Relaxed surfaces of Ga3AlO6 (R3)

Miller indices refer to the conventional cell with roughly a = 4.9 Å, c = 13.3 Å. A slab's termination, or an adsorbate's site, needn't be the most stable one. Unless it was free, the lattice is the bulk crystal's, which may come from another functional.

A (0001) slab (3 Al, 9 Ga and 18 O atoms), relaxed in r2SCAN with the first 10 atoms held:
30
Lattice="4.9287 0 0 -2.4644 4.2684 0 0 0 26.6383" pbc="T T F"
Ga 0 2.846 11.412
O 1.527 0.058 12.188
O 4.115 1.293 12.188
O 1.751 2.917 12.188
Al 2.464 1.423 13.07
Ga 0 0 13.582
O 3.186 0.139 14.373
O 0.991 1.44 14.373
O 3.215 2.69 14.373
Ga 0 2.846 15.226
Ga 0 0 7.605
O -0.882 1.531 7.752
O 1.58 2.74 7.752
O -0.698 4.267 7.752
Al 0 2.846 8.672
Ga 2.464 1.423 8.921
O 0.745 1.548 9.93
O -1.496 2.849 9.93
O 0.751 4.139 9.93
Ga 0 0 10.778
Ga 2.464 1.423 15.802
O -0.734 1.473 16.66
O 1.556 2.896 16.66
O -0.822 4.168 16.66
Al 0 0 17.665
Ga 0 2.846 17.973
O 0.704 1.329 18.845
O -1.666 2.994 18.845
O 0.961 4.214 18.845
Ga 2.464 1.423 18.975
